Relaxed surfaces of BaSr3Be4F16 (P1)

Miller indices refer to the conventional cell with roughly a = 6.6 Å, b = 7.2 Å, c = 8.4 Å, alpha = 90.0°, beta = 126.8°, gamma = 90.0°. A slab's termination, or an adsorbate's site, needn't be the most stable one. Unless it was free, the lattice is the bulk crystal's, which may come from another functional.

A (010) slab (2 Ba, 8 Be, 32 F and 6 Sr atoms), relaxed in r2SCAN with the first 21 atoms held:
48
Lattice="6.5836 0 0 1.5473 6.7053 0 0 0 29.8957" pbc="T T F"
F 2.068 3.172 12.32
Sr 6.393 1.915 12.59
Be 3.062 2.027 12.673
F 7.916 6.058 12.66
F 2.148 0.838 13.03
F 6.179 4.252 13.389
Be 7.089 5.42 13.819
F 3.962 2.534 13.86
Sr 3.886 5.204 13.904
F 6.095 6.494 14.344
F 1.564 4.957 14.838
F 6.616 1.662 15.058
F 1.938 0.064 15.835
Be 1.041 1.288 16.171
Sr 4.332 1.47 16.195
F 4.285 4.106 16.24
F 2.036 2.401 16.512
F 5.981 5.859 17.063
F 6.72 0.887 17.393
Be 5.149 4.63 17.448
Ba 1.841 4.864 17.432
F 6.103 1.398 8.005
F 1.692 0.082 8.699
Be 0.704 1.263 8.961
Sr 3.945 1.342 9.124
F 1.669 2.479 9.078
F 4.131 3.801 9.29
F 5.879 5.702 9.576
Ba 1.823 4.897 10.208
F 6.596 0.892 10.337
Be 5.087 4.541 10.261
F 6.158 3.561 10.757
F 4.195 5.089 11.415
F 4.031 1.679 11.521
F 6.084 3.481 17.871
F 4.212 5.011 18.615
F 4.06 1.533 18.717
F 2.037 3.04 19.301
Sr 6.381 1.888 19.79
Be 3.137 2.108 19.848
F 1.641 6.046 19.776
F 2.288 1.005 20.555
F 4.145 2.874 20.757
F 6.581 4.25 20.796
Sr 4.29 5.371 20.995
Be 7.512 5.488 21.08
F 6.504 6.616 21.437
F 2.094 5.217 22.029

A (011) slab (3 Ba, 12 Be, 48 F and 9 Sr atoms), relaxed in r2SCAN with the first 32 atoms held:
72
Lattice="6.5836 0 0 1.5032 9.8201 0 0 0 31.2513" pbc="T T F"
Be 0.997 2.671 12.531
Sr 4.288 2.778 12.68
F 6.135 6.728 12.788
F 6.676 1.506 13.076
F 1.992 3.184 13.576
F 7.872 8.496 13.605
Sr 3.842 7.004 13.834
Be 7.045 7.214 13.933
F 1.52 6.155 14.293
F 4.06 1.11 14.546
F 4.241 4.55 14.632
F 3.652 9.243 14.94
F 6.051 7.567 15.076
F 6.083 2.987 15.249
Sr 6.393 0.481 15.424
Be 3.062 0.497 15.562
Be 5.105 4.028 15.841
Ba 1.797 4.199 16.001
F 2.068 1.538 16.156
F 3.441 6.668 16.296
F 5.937 5.151 16.474
F 5.465 9.8 16.745
F 4.151 3.401 16.88
F 1.536 8.329 16.929
Be 2.545 7.262 17.419
Sr 5.835 7.368 17.568
F 6.179 1.499 17.675
F 1.64 6.097 17.963
F 1.333 3.266 18.492
F 3.539 7.775 18.464
Sr 3.886 1.774 18.721
Be 0.506 1.984 18.82
F 4.418 2.403 7.896
F 6.443 3.881 8.76
Be 5.478 2.685 8.964
Sr 2.292 2.458 9.065
F 6.492 1.492 9.211
F 4.086 6.146 9.668
F 2.629 0.065 9.761
F 2.097 4.608 10.104
F 4.577 2.989 10.238
F 6.085 8.221 10.286
Sr 6.297 5.68 10.535
Be 3.028 5.717 10.657
Be 5.046 9.234 10.855
F 1.992 6.82 11.072
Ba 1.743 9.445 11.066
F 1.867 2.071 11.41
F 4.375 0.525 11.568
F 3.812 5.237 11.946
F 4.098 8.564 11.903
F 6.573 3.751 12.074
F 1.556 0.922 19.209
F 5.601 5.786 19.444
F 5.885 9.091 19.561
F 3.732 4.03 19.788
F 6.093 2.339 19.943
Sr 1.358 5.058 20.261
F 7.682 7.506 20.44
Be 4.622 5.118 20.469
Be 6.665 8.611 20.862
F 3.551 6.102 21.03
Ba 3.414 8.798 20.972
F 3.458 1.497 21.182
F 7.522 9.772 21.427
F 5.606 4.515 21.528
F 1.663 3.286 21.917
F 5.675 8.13 21.889
Sr 5.866 2.199 22.316
Be 2.615 2.113 22.38
F 1.565 1.045 22.816
F 3.701 2.5 23.38

A (01-1) slab (3 Ba, 12 Be, 48 F and 9 Sr atoms), relaxed in r2SCAN with the first 32 atoms held:
72
Lattice="6.5836 0 0 -1.5913 9.7959 0 0 0 31.4143" pbc="T T F"
Be 3.514 7.471 12.553
Ba 0.205 7.323 12.735
F 2.104 3.492 12.8
F 2.65 8.712 12.995
F 3.918 1.728 13.472
F 4.346 6.914 13.715
Be 3.018 2.942 13.912
Sr -0.235 3.078 13.887
F 4.016 3.996 14.457
F -0.072 9.155 14.575
F 0.049 5.489 14.756
F 6.135 0.899 15.049
F 2.024 2.418 14.989
F 1.849 7.189 15.218
Sr 2.251 9.669 15.392
Be -1.13 9.584 15.608
Be 0.953 6.108 15.884
Sr 4.244 5.967 16
F 4.46 8.466 16.035
F -0.545 3.417 16.375
F 1.948 5.099 16.464
F 1.289 0.199 16.866
F 4.107 1.817 16.896
F -0.055 6.666 16.917
Be 5.061 2.894 17.453
Ba 1.752 2.745 17.635
F 2.06 8.711 17.699
F 4.197 4.134 17.895
F 3.874 6.946 18.372
F 5.893 2.336 18.615
Be 2.974 8.16 18.812
Sr -0.279 8.297 18.786
F 0.379 7.932 7.967
F 2.471 6.428 8.698
Be 1.43 7.546 9.009
Sr 4.792 7.701 9.108
F 2.385 8.736 9.458
F 0.067 4.023 9.586
F 0.019 0.291 9.831
F 4.617 5.485 10.077
F 0.515 7.016 10.184
F 2.021 1.962 10.33
Sr 2.26 4.467 10.464
Be 5.542 4.33 10.565
F 4.503 3.176 10.807
Be 0.986 0.937 10.883
Sr 4.264 0.754 11.11
F 4.477 8.005 11.481
F 0.339 9.668 11.528
F -0.353 4.703 11.938
F -0.008 1.522 11.955
F 2.57 6.384 12.009
F 3.979 9.221 19.337
F 1.425 4.493 19.506
F 1.689 0.911 19.623
F -0.497 6.095 19.936
F 2.016 7.648 19.918
Sr 3.758 5.151 20.247
F 3.399 2.68 20.337
Be 0.411 4.995 20.578
Sr 5.807 1.382 20.883
Be 2.466 1.529 20.86
F 5.932 3.933 21.03
F -0.597 8.555 21.239
F 3.482 0.515 21.432
F 1.358 5.535 21.689
F 1.387 1.934 21.837
F 4.099 6.902 21.968
Be 5.027 8.107 22.399
Ba 1.683 7.974 22.525
F 4.056 9.295 22.648
F -0.658 7.758 23.573

A (001) slab (2 Ba, 8 Be, 32 F and 6 Sr atoms), relaxed in r2SCAN with the first 19 atoms held:
48
Lattice="6.5836 0 0 -0.044 7.1579 0 0 0 28.8841" pbc="T T F"
F 0.093 1.218 12.007
Be 0.997 2.441 12.405
Sr 4.288 2.418 12.586
F -0.011 3.555 12.776
F 4.016 7.083 12.811
Sr 6.349 6.024 13.023
Be 3.018 5.941 13.135
F 1.992 2.103 13.518
F 3.918 4.756 13.645
F 2.024 6.297 14.279
F 6.083 0.816 14.605
F 4.241 2.379 15.222
F 6.135 5.23 15.362
Be 5.105 1.172 15.749
Ba 1.797 1.189 15.983
F 4.151 0.005 16.08
F 1.52 3.783 16.07
Sr 3.842 4.717 16.315
Be 0.462 4.803 16.53
F 4.541 1.068 7.88
F 2.508 2.453 8.608
F 4.597 5.295 8.723
Be 3.447 1.234 8.916
F 2.446 0.002 9.071
Ba 0.11 1.245 9.226
F 0.043 3.852 9.284
Sr 2.424 4.715 9.67
Be 5.551 4.846 9.797
F 4.22 1.472 10.279
F 6.4 6.006 10.43
F 4.629 4.257 10.93
F 1.891 2.823 11.214
F 2.117 5.595 11.945
F 5.934 1.54 16.989
F 1.281 5.963 17.183
F 6.046 4.245 17.568
F 3.355 2.74 17.919
F 3.753 5.655 18.591
F 1.588 1.193 18.916
Be 2.514 2.44 19.226
Sr 5.684 2.471 19.253
F 1.471 3.557 19.523
F 5.634 0.006 19.749
Sr 1.335 5.977 19.669
Be 4.565 5.951 19.922
F 5.571 4.782 20.238
F 3.53 2.221 20.31
F 3.419 6.17 20.912
